Relaxed structures from a DFT study of these cases:
- atomic C on the Rh(100) surface; 1.7 C atoms/nm²
- subsurface interstitial C under the Rh(100) surface; 1.7 C atoms/nm²
- inward diffusion of C at the Rh(100) surface; 1.7 C atoms/nm²
- outward diffusion of C at the Rh(100) surface; 1.7 C atoms/nm²
- the transition state for diffusion of C into the Rh(100) surface; 1.7 C atoms/nm²

They can include metastable forms, forms that only their symmetry keeps from distorting, and reference structures, such as a clean host or a free molecule. Many lattices were held, and may come from another functional. Learned potentials proposed many of the starting structures, and made any amorphous part.

A slab (1 C and 48 Rh atoms), relaxed in rev-vdW-DF2 with the first 16 atoms held:
49
Lattice="7.6136 0 0 0 7.6136 0 0 0 23" pbc="T T F"
Rh 1.903 0 5.5
Rh 5.71 0 5.5
Rh 0 1.903 5.5
Rh 3.807 1.903 5.5
Rh 1.903 3.807 5.5
Rh 5.71 3.807 5.5
Rh 0 5.71 5.5
Rh 3.807 5.71 5.5
Rh 0 0 7.403
Rh 3.807 0 7.403
Rh 1.903 1.903 7.403
Rh 5.71 1.903 7.403
Rh 0 3.807 7.403
Rh 3.807 3.807 7.403
Rh 1.903 5.71 7.403
Rh 5.71 5.71 7.403
Rh 1.903 0 9.298
Rh 5.71 0 9.298
Rh 0.002 1.905 9.295
Rh 3.805 1.905 9.295
Rh 1.903 3.807 9.292
Rh 5.71 3.807 9.298
Rh 0.002 5.709 9.295
Rh 3.805 5.709 9.295
Rh 3.813 0 11.227
Rh 7.608 0 11.227
Rh 1.903 1.9 11.214
Rh 5.71 1.898 11.227
Rh 3.81 3.807 11.214
Rh 7.611 3.807 11.214
Rh 1.904 5.713 11.214
Rh 5.71 5.716 11.227
Rh 1.903 0 13.111
Rh 5.71 0 13.105
Rh 0.015 1.918 13.114
Rh 3.792 1.918 13.114
Rh 1.904 3.807 13.103
Rh 5.71 3.807 13.111
Rh 0.015 5.696 13.114
Rh 3.792 5.696 13.114
Rh 1.904 1.923 14.944
Rh 0.02 3.807 14.944
Rh 3.787 3.807 14.945
Rh 1.904 5.69 14.945
Rh 0.084 0 15.043
Rh 3.723 0 15.043
Rh 5.71 1.987 15.043
Rh 5.71 5.626 15.043
C 5.71 0 15.219

A slab (1 C and 48 Rh atoms), relaxed in rev-vdW-DF2 with the first 16 atoms held:
49
Lattice="7.6136 0 0 0 7.6136 0 0 0 23" pbc="T T F"
Rh 1.903 0 5.5
Rh 5.71 0 5.5
Rh 0 1.903 5.5
Rh 3.807 1.903 5.5
Rh 1.903 3.807 5.5
Rh 5.71 3.807 5.5
Rh 0 5.71 5.5
Rh 3.807 5.71 5.5
Rh 0 0 7.403
Rh 3.807 0 7.403
Rh 1.903 1.903 7.403
Rh 5.71 1.903 7.403
Rh 0 3.807 7.403
Rh 3.807 3.807 7.403
Rh 1.903 5.71 7.403
Rh 5.71 5.71 7.403
Rh 3.807 1.903 9.24
Rh 0 1.903 9.292
Rh 1.882 3.829 9.292
Rh 5.732 3.829 9.292
Rh 0 5.71 9.312
Rh 3.807 5.71 9.292
Rh 1.882 7.592 9.292
Rh 5.732 7.592 9.292
Rh 1.804 1.903 11.255
C 3.807 1.903 11.271
Rh 5.809 1.903 11.255
Rh 0 3.83 11.263
Rh 3.807 3.906 11.255
Rh 1.881 5.71 11.263
Rh 5.733 5.71 11.263
Rh 3.807 7.515 11.255
Rh 0 7.591 11.263
Rh 0 1.903 13.205
Rh 1.887 3.823 13.214
Rh 5.727 3.823 13.214
Rh 0 5.71 13.193
Rh 3.807 5.71 13.205
Rh 1.887 7.597 13.214
Rh 5.727 7.597 13.214
Rh 3.807 1.903 13.284
Rh 1.885 1.903 15.04
Rh 5.729 1.903 15.04
Rh 0 3.809 15.037
Rh 3.807 3.825 15.04
Rh 1.901 5.71 15.037
Rh 5.713 5.71 15.037
Rh 0 7.611 15.037
Rh 3.807 7.595 15.04

A slab (1 C and 48 Rh atoms), relaxed in rev-vdW-DF2 with the first 16 atoms held:
49
Lattice="7.6136 0 0 0 7.6136 0 0 0 23" pbc="T T F"
Rh 1.903 0 5.5
Rh 5.71 0 5.5
Rh 0 1.903 5.5
Rh 3.807 1.903 5.5
Rh 1.903 3.807 5.5
Rh 5.71 3.807 5.5
Rh 0 5.71 5.5
Rh 3.807 5.71 5.5
Rh 0 0 7.403
Rh 3.807 0 7.403
Rh 1.903 1.903 7.403
Rh 5.71 1.903 7.403
Rh 0 3.807 7.403
Rh 3.807 3.807 7.403
Rh 1.903 5.71 7.403
Rh 5.71 5.71 7.403
Rh 0.002 1.904 9.302
Rh 3.805 1.903 9.302
Rh 1.903 3.808 9.291
Rh 5.71 3.809 9.302
Rh 0.001 5.71 9.291
Rh 3.806 5.71 9.291
Rh 1.903 7.613 9.291
Rh 5.71 7.612 9.302
Rh 1.904 1.903 11.206
Rh 5.71 1.903 11.189
Rh 0.02 3.826 11.212
Rh 3.787 3.827 11.212
Rh 1.903 5.71 11.231
Rh 5.711 5.709 11.206
Rh 0.02 7.594 11.212
Rh 3.787 7.593 11.212
Rh 1.904 3.824 13.149
Rh 0.018 5.71 13.149
Rh 3.79 5.71 13.149
Rh 1.904 7.596 13.149
Rh 0.096 1.903 13.161
Rh 3.713 1.903 13.162
Rh 5.711 3.901 13.162
Rh 5.711 7.518 13.161
C 5.711 1.902 13.281
Rh 1.904 1.902 15.015
Rh 0.032 3.837 15.028
Rh 3.774 3.839 15.028
Rh 1.903 5.711 14.992
Rh 5.711 5.709 15.015
Rh 0.03 7.583 15.028
Rh 3.777 7.582 15.028
Rh 5.709 1.904 15.203

A slab (1 C and 48 Rh atoms), relaxed in rev-vdW-DF2 with the first 16 atoms held:
49
Lattice="7.6136 0 0 0 7.6136 0 0 0 23" pbc="T T F"
Rh 1.903 0 5.5
Rh 5.71 0 5.5
Rh 0 1.903 5.5
Rh 3.807 1.903 5.5
Rh 1.903 3.807 5.5
Rh 5.71 3.807 5.5
Rh 0 5.71 5.5
Rh 3.807 5.71 5.5
Rh 0 0 7.403
Rh 3.807 0 7.403
Rh 1.903 1.903 7.403
Rh 5.71 1.903 7.403
Rh 0 3.807 7.403
Rh 3.807 3.807 7.403
Rh 1.903 5.71 7.403
Rh 5.71 5.71 7.403
Rh 1.877 0.001 9.283
Rh 0.025 1.904 9.286
Rh 3.798 1.913 9.299
Rh 1.905 3.805 9.309
Rh 5.711 3.832 9.286
Rh 3.808 5.683 9.283
Rh 7.612 5.712 9.309
Rh 5.719 7.605 9.299
Rh 5.825 2.018 11.134
Rh 3.689 7.496 11.128
Rh 1.886 1.919 11.253
Rh 0.027 3.834 11.269
Rh 3.793 3.827 11.253
Rh 1.876 5.683 11.268
Rh 5.725 5.693 11.253
Rh 0.02 7.6 11.252
C 4.753 0.949 12.239
Rh 1.902 0.004 13.202
Rh 0.005 1.902 13.203
Rh 1.883 3.829 13.198
Rh 5.708 3.812 13.203
Rh 0.022 5.691 13.198
Rh 3.811 5.708 13.202
Rh 3.691 2.024 13.348
Rh 5.83 7.499 13.347
Rh 7.608 3.802 15.045
Rh 1.909 5.717 15.044
Rh 1.849 1.924 15.097
Rh 5.732 1.925 15.068
Rh 3.791 3.868 15.098
Rh 5.731 5.657 15.096
Rh 0.06 7.597 15.098
Rh 3.787 7.593 15.067
